Relaxed surfaces of ScAlO3 (Pnma)

Miller indices refer to the conventional cell with roughly a = 5.2 Å, b = 7.2 Å, c = 4.9 Å. A slab's termination, or an adsorbate's site, needn't be the most stable one. Unless it was free, the lattice is the bulk crystal's, which may come from another functional.

A (121) slab (12 Al, 36 O and 12 Sc atoms), relaxed in r2SCAN:
60
Lattice="7.1812 0 0 -0.4165 10.1686 0 0 0 22.1387" pbc="T T F"
O 6.378 8.729 7.484
O 3.479 1.717 7.612
O 7.001 3.326 7.715
O 3.687 6.742 7.685
O 1.862 4.85 7.948
Sc 1.848 2.768 8.234
Sc 5.257 2.662 8.425
O 1.662 9.589 8.37
Sc 5.426 7.49 8.542
Al -0.202 9.996 8.532
Al 3.731 0.198 8.586
O 5.618 0.635 8.632
Al 0.135 4.929 8.57
Sc 2.083 7.588 8.601
Al 3.511 5.231 8.673
O 5.396 5.06 8.873
O 0.244 6.709 9.172
O 3.876 8.693 9.421
O 0.842 1.431 9.498
O 3.372 3.543 9.468
O 2.95 6.227 10.09
O 0.47 4.176 10.2
O 6.74 9.209 10.175
O 3.538 0.907 10.272
O 5.603 2.552 10.499
Sc 5.539 0.269 10.751
Sc 1.753 0.165 11.009
O 5.406 7.042 11.008
Al 0.208 2.587 11.069
Al 3.799 2.587 11.069
Sc 5.845 5.009 11.129
Al 0 7.671 11.069
Al 3.591 7.671 11.069
O 1.775 8.301 11.13
Sc 2.059 4.905 11.388
O 1.995 2.622 11.64
O 7.128 0.998 11.938
O 4.06 4.267 11.867
O 0.441 6.134 11.963
O 4.232 9.115 12.049
O 6.755 3.743 12.64
O 4.226 1.631 12.67
O 3.306 6.65 12.718
O -0.244 8.634 12.966
O 2.202 0.114 13.266
O 1.979 4.54 13.506
Sc 5.098 7.755 13.537
Al 3.67 10.112 13.466
Al 0.282 0.245 13.569
Al 3.867 4.976 13.553
Al 0.202 5.347 13.607
Sc 1.756 7.852 13.596
Sc 2.341 2.512 13.714
O 5.519 5.753 13.769
Sc 5.75 2.406 13.904
O 5.736 0.324 14.19
O 0.597 1.849 14.424
O 4.118 3.457 14.526
O 3.494 8.601 14.454
O 0.803 6.614 14.655

A (121) slab with F added as an adsorbate (12 Al, 1 F, 36 O and 12 Sc atoms, net moment 1 μB), relaxed in r2SCAN with the first 34 atoms held:
61
Lattice="7.1812 0 0 -0.4165 10.1686 0 0 0 22.1387" pbc="T T F"
O 6.378 8.729 6.234
O 3.479 1.717 6.362
O 3.687 6.742 6.435
O 7.001 3.326 6.465
O 1.862 4.85 6.698
Sc 1.848 2.768 6.984
O 1.662 9.589 7.12
Sc 5.257 2.662 7.175
Al 3.731 0.198 7.336
Al 0.135 4.929 7.32
Sc 5.426 7.49 7.292
Al -0.202 9.996 7.282
O 5.618 0.635 7.382
Al 3.511 5.231 7.423
Sc 2.083 7.588 7.351
O 5.396 5.06 7.623
O 0.244 6.709 7.922
O 0.842 1.431 8.248
O 3.372 3.543 8.218
O 3.876 8.693 8.171
O 2.95 6.227 8.84
O 6.74 9.209 8.925
O 3.538 0.907 9.022
O 0.47 4.176 8.95
O 5.603 2.552 9.249
Sc 5.539 0.269 9.501
Sc 1.753 0.165 9.759
Al 0.208 2.587 9.819
Al 3.799 2.587 9.819
O 5.406 7.042 9.758
Al 0 7.671 9.819
Al 3.591 7.671 9.819
Sc 5.845 5.009 9.879
O 1.775 8.301 9.88
Sc 2.071 4.893 10.135
O 1.999 2.663 10.438
O 4.06 4.31 10.611
O 7.13 0.987 10.667
O 0.462 6.127 10.702
O 4.182 9.139 10.827
O 4.257 1.662 11.407
O 6.716 3.748 11.41
O 3.312 6.678 11.459
O -0.209 8.555 11.749
O 2.148 0.025 11.881
Sc 1.823 7.954 12.188
Al 0.309 0.243 12.288
O 1.968 4.612 12.326
Al 3.929 5.058 12.285
Al 0.155 5.288 12.286
Sc 5.059 7.903 12.283
Al 4.016 0.059 12.409
O 5.576 5.886 12.506
Sc 2.425 2.506 12.593
Sc 5.725 2.366 12.711
O 5.8 0.189 12.904
O 0.595 1.853 13.134
O 3.397 8.598 13.222
O 4.217 3.61 13.257
O 0.899 6.484 13.42
F 3.484 1.138 13.773

A (121) slab with F added as an adsorbate (12 Al, 1 F, 36 O and 12 Sc atoms, net moment 1 μB), relaxed in r2SCAN with the first 34 atoms held:
61
Lattice="7.1812 0 0 -0.4165 10.1686 0 0 0 22.1387" pbc="T T F"
O 6.378 8.729 6.234
O 3.479 1.717 6.362
O 3.687 6.742 6.435
O 7.001 3.326 6.465
O 1.862 4.85 6.698
Sc 1.848 2.768 6.984
O 1.662 9.589 7.12
Sc 5.257 2.662 7.175
Al 3.731 0.198 7.336
Al 0.135 4.929 7.32
Sc 5.426 7.49 7.292
Al -0.202 9.996 7.282
O 5.618 0.635 7.382
Al 3.511 5.231 7.423
Sc 2.083 7.588 7.351
O 5.396 5.06 7.623
O 0.244 6.709 7.922
O 0.842 1.431 8.248
O 3.372 3.543 8.218
O 3.876 8.693 8.171
O 2.95 6.227 8.84
O 6.74 9.209 8.925
O 3.538 0.907 9.022
O 0.47 4.176 8.95
O 5.603 2.552 9.249
Sc 5.539 0.269 9.501
Sc 1.753 0.165 9.759
Al 0.208 2.587 9.819
Al 3.799 2.587 9.819
O 5.406 7.042 9.758
Al 0 7.671 9.819
Al 3.591 7.671 9.819
Sc 5.845 5.009 9.879
O 1.775 8.301 9.88
Sc 2.052 4.905 10.123
O 2.001 2.652 10.411
O 4.041 4.308 10.639
O 0.451 6.115 10.706
O 4.19 9.157 10.712
O -0.024 1.004 10.758
O 4.238 1.646 11.419
O 6.738 3.756 11.398
O 3.184 6.686 11.524
O -0.206 8.612 11.545
O 2.296 0.032 12.062
Al 3.754 10.059 12.129
O 1.946 4.586 12.327
Al 3.876 5.058 12.316
Al 0.183 5.303 12.319
Sc 1.706 7.94 12.287
Al 0.365 0.232 12.49
Sc 2.376 2.553 12.477
Sc 5.755 2.393 12.636
O 5.52 5.801 12.567
O 5.706 0.294 12.974
Sc 5.893 7.792 12.984
O 3.678 8.372 13.126
O 0.625 1.903 13.187
O 4.142 3.503 13.265
O 0.517 6.739 13.339
F 0.171 9.232 13.879

A (121) slab (12 Al, 36 O and 12 Sc atoms), relaxed in HSE06+D4 with the first 34 atoms held:
60
Lattice="7.1812 0 0 -0.4165 10.1686 0 0 0 22.1387" pbc="T T F"
O 6.378 8.729 6.234
O 3.479 1.717 6.362
O 3.687 6.742 6.435
O 7.001 3.326 6.465
O 1.862 4.85 6.698
Sc 1.848 2.768 6.984
O 1.662 9.589 7.12
Sc 5.257 2.662 7.175
Al 3.731 0.198 7.336
Al 0.135 4.929 7.32
Sc 5.426 7.49 7.292
Al -0.202 9.996 7.282
O 5.618 0.635 7.382
Al 3.511 5.231 7.423
Sc 2.083 7.588 7.351
O 5.396 5.06 7.623
O 0.244 6.709 7.922
O 0.842 1.431 8.248
O 3.372 3.543 8.218
O 3.876 8.693 8.171
O 2.95 6.227 8.84
O 6.74 9.209 8.925
O 3.538 0.907 9.022
O 0.47 4.176 8.95
O 5.603 2.552 9.249
Sc 5.539 0.269 9.501
Sc 1.753 0.165 9.759
Al 0.208 2.587 9.819
Al 3.799 2.587 9.819
O 5.406 7.042 9.758
Al 0 7.671 9.819
Al 3.591 7.671 9.819
Sc 5.845 5.009 9.879
O 1.775 8.301 9.88
Sc 2.06 4.904 10.12
O 1.994 2.624 10.381
O 4.058 4.272 10.592
O 7.129 0.994 10.669
O 0.443 6.127 10.687
O 4.236 9.116 10.781
O 4.218 1.628 11.407
O 6.75 3.745 11.375
O 3.304 6.648 11.452
O -0.245 8.632 11.705
O 2.199 0.113 11.989
O 1.981 4.536 12.224
Sc 5.094 7.75 12.246
Al 3.667 10.11 12.191
Al 0.278 0.244 12.294
Al 3.868 4.975 12.273
Al 0.204 5.348 12.327
Sc 1.758 7.851 12.316
Sc 2.337 2.517 12.435
O 5.519 5.757 12.479
Sc 5.746 2.403 12.616
O 5.732 0.331 12.908
O 0.591 1.853 13.132
O 4.117 3.454 13.238
O 3.495 8.596 13.164
O 0.806 6.614 13.366

A (121) slab with F added as an adsorbate (12 Al, 1 F, 36 O and 12 Sc atoms, net moment 1 μB), relaxed in HSE06+D4 with the first 34 atoms held:
61
Lattice="7.1812 0 0 -0.4165 10.1686 0 0 0 22.1387" pbc="T T F"
O 6.378 8.729 6.234
O 3.479 1.717 6.362
O 3.687 6.742 6.435
O 7.001 3.326 6.465
O 1.862 4.85 6.698
Sc 1.848 2.768 6.984
O 1.662 9.589 7.12
Sc 5.257 2.662 7.175
Al 3.731 0.198 7.336
Al 0.135 4.929 7.32
Sc 5.426 7.49 7.292
Al -0.202 9.996 7.282
O 5.618 0.635 7.382
Al 3.511 5.231 7.423
Sc 2.083 7.588 7.351
O 5.396 5.06 7.623
O 0.244 6.709 7.922
O 0.842 1.431 8.248
O 3.372 3.543 8.218
O 3.876 8.693 8.171
O 2.95 6.227 8.84
O 6.74 9.209 8.925
O 3.538 0.907 9.022
O 0.47 4.176 8.95
O 5.603 2.552 9.249
Sc 5.539 0.269 9.501
Sc 1.753 0.165 9.759
Al 0.208 2.587 9.819
Al 3.799 2.587 9.819
O 5.406 7.042 9.758
Al 0 7.671 9.819
Al 3.591 7.671 9.819
Sc 5.845 5.009 9.879
O 1.775 8.301 9.88
Sc 2.071 4.887 10.117
O 1.999 2.663 10.428
O 7.13 0.984 10.647
O 4.058 4.315 10.585
O 0.467 6.124 10.681
O 4.185 9.14 10.809
O 4.251 1.662 11.39
O 6.714 3.752 11.39
O 3.312 6.683 11.446
O -0.209 8.553 11.738
O 2.143 0.015 11.853
Sc 1.825 7.968 12.149
Sc 5.057 7.902 12.242
Al 0.306 0.245 12.265
O 1.969 4.611 12.29
Al 3.93 5.058 12.253
Al 0.16 5.284 12.255
Al 4.013 0.061 12.382
O 5.58 5.887 12.464
Sc 2.42 2.521 12.56
Sc 5.726 2.366 12.668
O 5.796 0.201 12.871
O 0.591 1.859 13.091
O 4.222 3.607 13.213
O 3.398 8.599 13.179
O 0.888 6.492 13.4
F 3.461 1.139 13.739
